Relaxed structures from a DFT study of gaseous Ni(CO)2(NCMe); name: (acetonitrile)dicarbonylnickel

They can include metastable forms and fragments. An ion may have rearranged or come apart. Learned potentials proposed many of the starting structures.

The neutral form of Ni(CO)2(NCMe) (4 C, 3 H, 1 N, 1 Ni and 2 O atoms, singlet), relaxed in ωB97X-D3(BJ):
11
pbc="F F F"
Ni 0.247 1.356 1.098
C 1.279 1.18 2.528
O 1.923 1.167 3.471
C -0.538 2.91 0.764
O -0.999 3.947 0.635
C -0.388 -2.138 -1.725
C -0.183 -1.018 -0.815
N -0.022 -0.138 -0.099
H 0.574 -2.581 -1.984
H -1.009 -2.892 -1.239
H -0.884 -1.793 -2.633

The cation of Ni(CO)2(NCMe) (4 C, 3 H, 1 N, 1 Ni and 2 O atoms, charge +1, doublet), relaxed in ωB97X-D3(BJ):
11
pbc="F F F"
Ni 0.262 1.125 1.229
C -0.174 2.176 2.771
O -0.415 2.797 3.67
C 2.083 1.687 0.853
O 3.133 2.005 0.629
C -0.956 -1.97 -1.859
C -0.542 -0.978 -0.881
N -0.214 -0.196 -0.111
H -0.725 -2.967 -1.479
H -2.03 -1.88 -2.028
H -0.42 -1.799 -2.794

The anion of Ni(CO)2(NCMe) (4 C, 3 H, 1 N, 1 Ni and 2 O atoms, charge -1, doublet), relaxed in ωB97X-D3(BJ):
11
pbc="F F F"
Ni 0.215 1.098 1.159
C -0.397 2.724 0.941
O -0.8 3.807 0.93
C 0.497 0.572 2.806
O 0.637 0.345 3.93
C -0.19 -1.752 -1.924
C 0.73 -0.764 -1.233
N 0.551 -0.029 -0.302
H 0.238 -2.757 -1.879
H -1.184 -1.757 -1.448
H -0.297 -1.488 -2.98

The neutral form of Ni(CO)(NCMe) (3 C, 3 H, 1 N, 1 Ni and 1 O atoms, singlet), relaxed in ωB97X-D3(BJ):
9
pbc="F F F"
Ni 1.455 -1.015 -1.211
C 2.62 -1.821 -2.158
O 3.403 -2.364 -2.796
C -1.581 1.1 1.306
C -0.594 0.412 0.484
N 0.181 -0.129 -0.162
H -1.798 2.078 0.875
H -2.498 0.511 1.347
H -1.189 1.229 2.316

The cation of Ni(CO)(NCMe) (3 C, 3 H, 1 N, 1 Ni and 1 O atoms, charge +1, doublet), relaxed in ωB97X-D3(BJ):
9
pbc="F F F"
Ni -0.472 -0.41 -2.033
C -0.885 -0.776 -3.833
O -1.131 -0.994 -4.902
C 0.525 0.459 2.269
C 0.203 0.18 0.88
N -0.052 -0.041 -0.213
H 1.601 0.614 2.362
H -0.007 1.357 2.586
H 0.219 -0.389 2.885

The anion of Ni(CO)(NCMe) (3 C, 3 H, 1 N, 1 Ni and 1 O atoms, charge -1, doublet), relaxed in ωB97X-D3(BJ):
9
pbc="F F F"
Ni 1.412 -0.145 -1.419
C 2.359 0.192 -2.756
O 3.014 0.436 -3.689
C -1.488 0.051 1.586
C -0.322 -0.747 1.016
N 0.362 -0.505 0.052
H -1.678 0.957 0.99
H -2.387 -0.571 1.6
H -1.271 0.333 2.62
